Relaxed surfaces of GeMg2Te4 (Fd-3m)

Miller indices refer to the conventional cell with roughly a = 11.8 Å. A slab's termination, or an adsorbate's site, needn't be the most stable one. Unless it was free, the lattice is the bulk crystal's, which may come from another functional.

A (211) slab (10 Ge, 20 Mg and 40 Te atoms), relaxed in r2SCAN+rVV10 with the first 20 atoms held:
70
Lattice="8.3686 0 0 0 20.4989 0 0 0 26.4864" pbc="T T F"
Mg 0 3.416 12.035
Mg 4.184 3.416 12.035
Te 0.076 8.572 11.992
Te 4.109 8.572 11.992
Te 4.26 18.76 12.079
Te 8.293 18.76 12.079
Mg 6.276 0 13.243
Te 6.276 5.032 13.243
Te 2.092 5.094 13.156
Ge 6.276 7.687 13.243
Mg 2.092 10.249 13.243
Ge 6.276 12.812 13.243
Te 6.276 15.467 13.243
Te 2.092 15.405 13.33
Te 4.26 1.739 14.407
Te 8.293 1.739 14.407
Te 0.076 11.927 14.495
Te 4.109 11.927 14.495
Mg 0 17.082 14.451
Mg 4.184 17.082 14.451
Te 7.418 2.142 6.707
Te 3.404 1.191 7.367
Te 6.257 18.932 7.765
Te 6.226 8.632 8.153
Te 2.231 19.332 8.293
Ge 5.948 0.977 8.407
Mg 1.079 2.877 8.433
Te 2.088 8.864 8.714
Te 4.047 15.207 9.115
Te 0.292 15.366 9.112
Te 4.092 4.981 9.5
Mg 4.382 17.865 9.454
Mg 8.147 18.015 9.465
Te 0.091 5.168 9.659
Mg 8.141 10.08 9.666
Mg 4.369 10.16 9.67
Ge 6.131 6.66 9.964
Te 2.077 11.842 10.499
Mg 6.363 14.798 10.517
Mg 2.182 6.791 10.662
Te 6.3 12.045 10.688
Ge 2.147 14.476 10.85
Te 6.238 1.715 10.949
Te 2.062 1.935 10.906
Ge 2.096 19.864 11.068
Ge 2.096 0.635 15.418
Te 6.238 18.784 15.537
Ge 2.147 6.023 15.636
Te 2.062 18.564 15.58
Te 6.3 8.454 15.799
Mg 2.182 13.708 15.825
Mg 6.363 5.701 15.97
Te 2.077 8.656 15.988
Ge 6.131 13.839 16.522
Mg 4.369 10.339 16.816
Mg 8.141 10.419 16.821
Te 0.091 15.331 16.827
Mg 8.147 2.484 17.022
Mg 4.382 2.634 17.032
Te 4.092 15.518 16.987
Te 0.292 5.133 17.375
Te 4.047 5.292 17.371
Te 2.088 11.635 17.772
Mg 1.079 17.622 18.053
Ge 5.948 19.522 18.079
Te 2.231 1.167 18.194
Te 6.226 11.867 18.333
Te 6.257 1.567 18.722
Te 3.404 19.308 19.119
Te 7.418 18.357 19.78

A (211) slab (10 Ge, 20 Mg and 40 Te atoms), relaxed in r2SCAN+rVV10 with the first 20 atoms held:
70
Lattice="8.3686 0 0 0 20.4989 0 0 0 26.4864" pbc="T T F"
Mg 0 3.416 12.035
Mg 4.184 3.416 12.035
Te 0.076 8.572 11.992
Te 4.109 8.572 11.992
Te 4.26 18.76 12.079
Te 8.293 18.76 12.079
Mg 6.276 0 13.243
Te 6.276 5.032 13.243
Te 2.092 5.094 13.156
Ge 6.276 7.687 13.243
Mg 2.092 10.249 13.243
Ge 6.276 12.812 13.243
Te 6.276 15.467 13.243
Te 2.092 15.405 13.33
Te 4.26 1.739 14.407
Te 8.293 1.739 14.407
Te 0.076 11.927 14.495
Te 4.109 11.927 14.495
Mg 0 17.082 14.451
Mg 4.184 17.082 14.451
Te 5.348 11.95 7.041
Te 3.662 0.891 7.459
Te 6.576 9.525 7.658
Te 6.564 18.719 8.214
Te 1.939 19.354 8.312
Ge 6.272 0.882 8.433
Te 2.22 8.781 8.724
Mg 2.429 3.056 8.784
Mg 6.614 13.681 8.8
Te 0.494 15.405 9.147
Mg 4.187 18.022 9.275
Te 0.291 4.89 9.446
Mg 4.466 10.269 9.439
Te 4.217 5.038 9.468
Te 4.404 15.33 9.518
Mg 8.363 10.196 9.68
Ge 6.477 6.099 10.439
Mg 6.909 16.868 10.498
Te 2.23 11.782 10.578
Mg 2.176 6.767 10.707
Te 6.382 11.908 10.846
Ge 2.236 14.396 10.894
Te 6.243 1.728 11.043
Ge 2.06 19.709 11.008
Te 2.062 1.751 11.15
Te 2.062 18.748 15.336
Te 6.243 18.771 15.443
Ge 2.06 0.79 15.478
Ge 2.236 6.103 15.592
Te 6.382 8.591 15.64
Mg 2.176 13.732 15.779
Te 2.23 8.717 15.908
Mg 6.909 3.631 15.989
Ge 6.477 14.4 16.047
Mg 8.363 10.303 16.806
Te 4.404 5.169 16.968
Mg 4.466 10.23 17.047
Te 4.217 15.461 17.018
Te 0.291 15.609 17.04
Mg 4.187 2.477 17.211
Te 0.494 5.094 17.339
Mg 6.614 6.818 17.687
Mg 2.429 17.443 17.703
Te 2.22 11.718 17.762
Ge 6.272 19.617 18.053
Te 1.939 1.145 18.175
Te 6.564 1.78 18.272
Te 6.576 10.974 18.828
Te 3.662 19.608 19.027
Te 5.348 8.549 19.445

A (311) slab (12 Ge, 24 Mg and 48 Te atoms), relaxed in r2SCAN+rVV10 with the first 30 atoms held:
84
Lattice="14.4949 0 0 4.8316 16.0247 0 0 0 25.0252" pbc="T T F"
Mg 15.703 6.191 10.728
Mg 18.119 14.204 10.728
Te 2.459 3.708 11.572
Te 3.624 7.569 11.572
Te 10.958 7.622 11.604
Te 4.875 11.72 11.572
Te 6.04 15.582 11.572
Te 13.374 15.634 11.604
Te 9.707 3.629 11.701
Te 12.123 11.641 11.701
Ge 6.04 0.364 12.067
Ge 8.455 8.377 12.067
Mg 10.871 1.093 12.513
Mg 4.832 5.099 12.513
Mg 12.079 5.099 12.513
Mg 13.287 9.105 12.513
Mg 7.247 13.111 12.513
Mg 14.495 13.111 12.513
Ge 1.208 1.821 12.959
Ge 3.624 9.833 12.959
Te 14.451 6.569 13.324
Te 16.867 14.581 13.324
Te 13.2 2.576 13.421
Te 15.616 10.588 13.421
Te 6.04 2.628 13.453
Te 7.204 6.49 13.453
Te 8.455 10.641 13.453
Te 9.62 14.502 13.453
Mg 8.455 4.006 14.297
Mg 10.871 12.019 14.297
Te 11.199 9.807 7.639
Te 9.991 5.663 7.654
Te 3.696 9.788 7.701
Te 1.477 1.773 7.784
Te 13.146 13.204 8.028
Te 9.793 1.753 8.096
Mg 9.152 8.153 8.23
Te 2.914 5.586 8.445
Te 5.172 13.831 8.398
Mg 12.1 7.283 8.933
Mg 5.802 11.217 8.944
Mg 4.754 7.529 8.987
Mg 7.372 15.474 9.04
Mg 12.745 15.845 8.959
Mg 3.671 2.961 9.089
Ge 8.677 4.018 9.304
Te 6.014 4.71 9.259
Ge 11.083 11.849 9.342
Te 8.546 12.74 9.352
Te 5.234 0.577 9.517
Te 15.419 12.698 9.638
Te 11.971 0.924 9.715
Te 14.502 8.59 9.824
Te 7.117 8.82 9.795
Ge 14.415 2.339 9.909
Te 13.37 4.846 9.854
Ge 16.646 10.206 9.884
Ge 9.929 8.003 15.141
Ge 12.159 15.871 15.116
Te 4.962 9.39 15.23
Te 12.072 9.62 15.201
Te 13.204 13.364 15.171
Te 9.772 1.261 15.31
Te 11.155 5.512 15.387
Te 2.013 1.608 15.509
Te 3.533 5.47 15.673
Ge 15.491 6.36 15.683
Ge 17.897 14.191 15.721
Te 6.065 13.5 15.766
Mg 8.408 15.249 15.936
Mg 4.707 2.736 15.986
Mg 7.325 10.681 16.038
Mg 13.83 2.365 16.066
Mg 6.277 6.993 16.081
Mg 14.474 10.927 16.092
Te 6.907 4.379 16.627
Te 9.165 12.624 16.58
Mg 17.422 10.057 16.795
Te 11.949 0.432 16.929
Te 13.428 5.006 16.997
Te 5.77 0.412 17.241
Te 8.383 8.422 17.324
Te 15.375 8.403 17.386
Te 16.583 12.547 17.371

A (100) slab (4 Ge, 8 Mg and 16 Te atoms), relaxed in r2SCAN+rVV10:
28
Lattice="8.3686 0 0 0 8.3686 0 0 0 26.2619" pbc="T T F"
Te 4.398 0.14 6.8
Te 8.155 0.14 6.8
Mg 2.092 0.153 8.185
Ge 6.276 0.144 8.495
Te 2.092 2.262 10.067
Te 6.276 2.39 10.09
Te 6.276 6.282 10.103
Te 2.092 6.408 10.065
Mg 0.026 4.336 10.302
Mg 4.158 4.336 10.302
Ge 2.092 0.15 11.714
Te 4.287 0.152 13.145
Te 8.266 0.152 13.145
Mg 6.276 2.243 13.118
Te 4.287 4.337 13.117
Te 8.266 4.337 13.117
Mg 6.276 6.427 13.144
Ge 2.092 4.335 14.548
Mg 0.026 0.152 15.96
Mg 4.158 0.152 15.96
Te 6.276 2.098 16.159
Te 2.092 2.224 16.197
Te 2.092 6.447 16.194
Te 6.276 6.574 16.172
Ge 6.276 4.329 17.767
Mg 2.092 4.338 18.076
Te 4.398 4.325 19.462
Te 8.155 4.325 19.462

A (110) slab (12 Ge, 24 Mg and 48 Te atoms), relaxed in r2SCAN+rVV10 with the first 28 atoms held:
84
Lattice="11.8351 0 0 0 16.7373 0 0 0 24.8564" pbc="T T F"
Mg 0 0 11.344
Te 2.905 0.076 11.344
Ge 7.397 2.092 11.344
Te 2.905 4.109 11.344
Mg 0 4.184 11.344
Te 8.93 4.26 11.344
Ge 4.438 6.276 11.344
Te 8.93 8.293 11.344
Mg 0 8.369 11.344
Te 2.905 8.444 11.344
Ge 7.397 10.461 11.344
Te 2.905 12.477 11.344
Mg 0 12.553 11.344
Te 8.93 12.629 11.344
Ge 4.438 14.645 11.344
Te 8.93 16.662 11.344
Te 0.053 2.092 13.361
Mg 2.959 2.092 13.436
Mg 8.876 6.276 13.436
Te 11.782 6.276 13.361
Te 0.053 10.461 13.361
Mg 2.959 10.461 13.436
Mg 8.876 14.645 13.436
Te 11.782 14.645 13.361
Te 5.864 2.092 13.512
Te 5.971 6.276 13.512
Te 5.864 10.461 13.512
Te 5.971 14.645 13.512
Te 3.157 0.024 6.896
Te 3.172 4.128 6.873
Te 8.659 4.216 6.872
Te 8.681 8.323 6.893
Te 3.18 8.388 6.901
Te 3.158 12.494 6.902
Te 8.671 12.592 6.901
Te 8.661 16.693 6.902
Mg 5.913 0.006 7.526
Mg 5.914 4.179 7.512
Mg 5.928 8.352 7.526
Mg 5.915 12.548 7.524
Ge 9.162 2.099 8.436
Ge 2.68 6.245 8.442
Ge 9.207 10.453 8.407
Ge 2.623 14.629 8.405
Mg 2.841 2.09 8.917
Mg 8.997 6.25 8.915
Mg 2.869 10.429 8.941
Mg 8.963 14.645 8.943
Te 5.783 2.099 9.327
Te 11.824 2.092 9.31
Te 0.012 6.279 9.311
Te 6.053 6.26 9.328
Te 5.803 10.452 9.313
Te 11.826 10.466 9.3
Te 0.008 14.643 9.301
Te 6.032 14.646 9.313
Te 8.797 4.138 15.429
Te 3.047 4.22 15.433
Te 3.001 0.013 15.519
Ge 10.42 2.14 15.462
Ge 1.406 6.205 15.471
Te 8.85 8.352 15.546
Mg 5.908 0.059 15.629
Mg 5.928 8.307 15.622
Ge 10.52 10.379 15.595
Te 8.898 12.446 15.582
Mg 5.912 12.556 15.588
Te 2.924 12.674 15.601
Ge 1.311 14.748 15.592
Te 8.846 0.067 15.737
Mg 5.923 4.181 15.704
Te 2.972 8.283 15.765
Mg 2.701 2.153 17.244
Mg 9.149 6.191 17.252
Mg 2.323 10.548 17.255
Mg 9.493 14.555 17.258
Te 5.184 10.442 17.385
Te 6.636 14.662 17.402
Te 5.443 2.107 17.626
Te 6.405 6.262 17.616
Te 11.755 2.735 17.79
Te 0.085 5.557 17.801
Te 11.545 10.114 17.937
Te 0.26 15.139 17.909
